Relaxed structures: Pnma Ru4Si3(001) on P4/mmm MnIr(112)

1 cell of Ru4Si3(001) on 1 of MnIr(112), with [010] along [1-10]; the film is strained by +2.0% and −3.7% in the plane and +1.4% along its normal. The learned potential PET-MAD placed the film on the substrate, for up to three pairs of terminations. DFT then relaxed up to 6 Å on each side of the interface, with the rest of the substrate held and the rest of the film rigid, and the same atoms of each slab alone.

The interface (9 Ir, 9 Mn, 16 Ru and 12 Si atoms), relaxed in r2SCAN+rVV10:
46
Lattice="3.8584 0 0 0 5.2759 0 0 0 40.96" pbc="T T F"
Ir 0 1.902 6.622
Mn 0 4.54 6.622
Mn 1.929 0.675 7.938
Ir 1.929 3.313 7.938
Mn 0 2.086 9.254
Ir 0 4.724 9.254
Ir 1.929 0.859 10.57
Mn 1.929 3.497 10.57
Ir 0 2.27 11.885
Mn 0 4.908 11.885
Mn 1.929 1.041 13.2
Ir 1.929 3.68 13.202
Mn 0 2.46 14.546
Ir 0 5.092 14.499
Ir 1.929 1.21 15.849
Mn 1.929 3.862 15.84
Mn 0 0.004 17.064
Ir 0 2.679 17.249
Si 1.929 1.654 18.313
Ru 1.929 4.309 18.509
Ru 0 0.904 19.481
Si 0 3.781 19.871
Ru 1.929 2.546 20.656
Ru 1.929 5.19 21.162
Si 0 1.165 21.919
Ru 0 3.551 22.404
Ru 1.929 1.682 23.368
Si 1.929 4.392 23.454
Si 0 2.512 24.627
Ru 0 0.019 24.744
Ru 1.929 3.434 25.715
Si 1.929 0.939 25.832
Si 3.857 4.325 27.015
Ru 3.857 1.788 27.103
Ru 1.928 5.187 28.05
Si 1.928 2.313 28.579
Ru 3.858 3.555 29.336
Ru 3.856 0.915 29.787
Si 1.927 4.968 30.582
Ru 1.928 2.551 31.045
Ru 3.855 4.407 31.962
Si 3.857 1.72 32.102
Ru 1.928 0.801 33.31
Si 1.927 3.602 33.331
Ru 3.855 2.668 34.318
Si 3.857 5.122 34.371

The strained slab of Pnma Ru4Si3(001) alone (16 Ru and 12 Si atoms), relaxed in r2SCAN+rVV10:
28
Lattice="3.8584 0 0 0 5.2759 0 0 0 30.24" pbc="T T F"
Si 1.929 1.847 7.117
Ru 1.929 4.328 7.27
Ru 3.858 0.948 8.07
Si 3.858 3.869 8.641
Ru 1.929 2.588 9.402
Ru 1.929 5.218 9.862
Si 3.858 1.236 10.512
Ru 3.858 3.583 11.107
Ru 1.929 1.7 12.078
Si 1.928 4.432 12.174
Si 3.858 2.516 13.341
Ru 3.858 0.023 13.457
Ru 1.928 3.439 14.429
Si 1.928 0.944 14.546
Si 3.857 4.329 15.728
Ru 3.856 1.792 15.817
Ru 1.927 5.191 16.764
Si 1.927 2.318 17.293
Ru 3.857 3.56 18.05
Ru 3.855 0.92 18.501
Si 1.926 4.973 19.296
Ru 1.927 2.555 19.759
Ru 3.854 4.411 20.676
Si 3.856 1.724 20.815
Ru 1.927 0.805 22.024
Si 1.926 3.607 22.044
Ru 3.854 2.672 23.032
Si 3.857 5.126 23.085

The interface (9 Ir, 9 Mn, 16 Ru and 12 Si atoms), relaxed in r2SCAN+rVV10:
46
Lattice="3.8584 0 0 0 5.2759 0 0 0 40.96" pbc="T T F"
Ir 0 1.902 6.579
Mn 0 4.54 6.579
Mn 1.929 0.675 7.894
Ir 1.929 3.313 7.894
Mn 0 2.086 9.21
Ir 0 4.724 9.21
Ir 1.929 0.859 10.526
Mn 1.929 3.497 10.526
Ir 0 2.27 11.842
Mn 0 4.908 11.842
Mn 1.929 1.037 13.157
Ir 1.929 3.678 13.156
Mn 0 2.458 14.497
Ir 0 5.094 14.46
Ir 1.929 1.21 15.804
Mn 1.929 3.859 15.799
Mn 0 5.27 17.047
Ir 0 2.635 17.241
Si 1.929 1.597 18.273
Ru 1.929 4.269 18.507
Ru 0 0.889 19.542
Si 0 3.432 19.617
Si 1.929 0.032 20.791
Ru 1.929 2.588 20.884
Ru 0 4.45 21.845
Si 0 2.07 22.343
Ru 1.929 0.823 23.097
Ru 1.93 3.457 23.557
Si 0.001 4.703 24.309
Ru 3.857 1.827 24.844
Ru 1.928 5.223 25.788
Si 1.928 2.684 25.884
Si 3.857 0.793 27.062
Ru 3.857 3.576 27.179
Ru 1.928 1.716 28.151
Si 1.927 4.497 28.268
Ru 3.855 0.069 29.539
Si 3.856 2.606 29.45
Ru 1.926 3.462 30.489
Si 1.928 0.564 31.062
Ru 3.857 1.842 31.748
Ru 3.857 4.479 32.17
Si 1.928 3.217 33.008
Ru 1.928 0.82 33.524
Ru 3.855 2.753 34.328
Si 3.856 5.208 34.466

The strained slab of Pnma Ru4Si3(001) alone (16 Ru and 12 Si atoms), relaxed in r2SCAN+rVV10:
28
Lattice="3.8584 0 0 0 5.2759 0 0 0 30.24" pbc="T T F"
Si 1.928 1.827 7.092
Ru 1.928 4.318 7.175
Ru 3.857 0.858 8.101
Si 3.857 3.364 8.175
Si 1.928 5.26 9.407
Ru 1.928 2.553 9.501
Ru 3.857 4.429 10.448
Si 3.857 2.052 10.965
Ru 1.927 0.792 11.72
Ru 1.929 3.433 12.184
Si 3.858 4.679 12.936
Ru 3.855 1.804 13.471
Ru 1.927 5.2 14.415
Si 1.926 2.661 14.511
Si 3.856 0.77 15.689
Ru 3.855 3.553 15.806
Ru 1.926 1.692 16.778
Si 1.926 4.473 16.895
Si 3.854 2.583 18.077
Ru 3.854 0.046 18.166
Ru 1.925 3.438 19.116
Si 1.926 0.54 19.688
Ru 3.856 1.819 20.375
Ru 3.855 4.455 20.797
Si 1.927 3.194 21.635
Ru 1.926 0.796 22.151
Ru 3.853 2.73 22.955
Si 3.855 5.184 23.092

The interface (9 Ir, 9 Mn, 16 Ru and 12 Si atoms), relaxed in r2SCAN+rVV10:
46
Lattice="3.8584 0 0 0 5.2759 0 0 0 40.96" pbc="T T F"
Ir 0 1.902 6.634
Mn 0 4.54 6.634
Mn 1.929 0.675 7.95
Ir 1.929 3.313 7.95
Mn 0 2.086 9.266
Ir 0 4.724 9.266
Ir 1.929 0.859 10.582
Mn 1.929 3.497 10.582
Ir 0 2.27 11.898
Mn 0 4.908 11.898
Mn 1.929 1.038 13.213
Ir 1.929 3.676 13.213
Ir 0 5.097 14.508
Mn 0 2.46 14.563
Mn 1.929 3.847 15.843
Ir 1.929 1.211 15.872
Mn 0 5.273 17.07
Ir 0 2.619 17.336
Si 1.93 1.626 18.381
Ru 1.93 4.355 18.473
Si 0 3.579 19.643
Ru 0 0.807 19.711
Ru 1.93 2.618 20.716
Si 1.93 5.158 20.842
Si 0.001 1.803 22.021
Ru 0.001 4.341 22.088
Ru 1.93 0.93 23.053
Si 1.929 3.842 23.593
Ru 3.858 2.588 24.324
Ru 0.003 5.226 24.784
Si 1.932 1.196 25.535
Ru 1.929 3.596 26.07
Ru 0.001 1.716 27.014
Si 0 4.454 27.11
Si 1.929 2.562 28.289
Ru 1.929 0.07 28.406
Ru 0 3.485 29.377
Si 3.858 0.99 29.494
Si 1.928 4.405 30.65
Ru 1.928 1.843 30.759
Ru 3.857 5.263 31.698
Si 3.857 2.504 32.049
Ru 1.927 3.68 32.964
Ru 1.933 1.027 33.444
Si 3.857 4.779 34.126
Ru 0.001 2.316 34.377

The strained slab of Pnma Ru4Si3(001) alone (16 Ru and 12 Si atoms), relaxed in r2SCAN+rVV10:
28
Lattice="3.8584 0 0 0 5.2759 0 0 0 28.8" pbc="T T F"
Si 1.934 1.827 6.463
Ru 1.934 4.373 6.474
Si 0.005 3.515 7.527
Ru 0.005 0.839 7.61
Ru 1.934 2.625 8.724
Si 1.934 5.132 8.766
Si 0.005 1.749 9.923
Ru 0.005 4.34 10.015
Ru 1.934 0.905 10.995
Si 1.934 3.808 11.504
Ru 0.003 2.565 12.244
Ru 0.007 5.203 12.704
Si 1.936 1.173 13.455
Ru 1.934 3.574 13.991
Ru 0.005 1.693 14.935
Si 0.004 4.431 15.03
Si 1.934 2.54 16.209
Ru 1.933 0.047 16.326
Ru 0.004 3.462 17.298
Si 0.004 0.967 17.414
Si 1.932 4.382 18.571
Ru 1.932 1.82 18.68
Ru 0.003 5.24 19.618
Si 0.003 2.482 19.969
Ru 1.931 3.657 20.884
Ru 1.937 1.004 21.364
Si 0.003 4.756 22.047
Ru 0.005 2.293 22.297
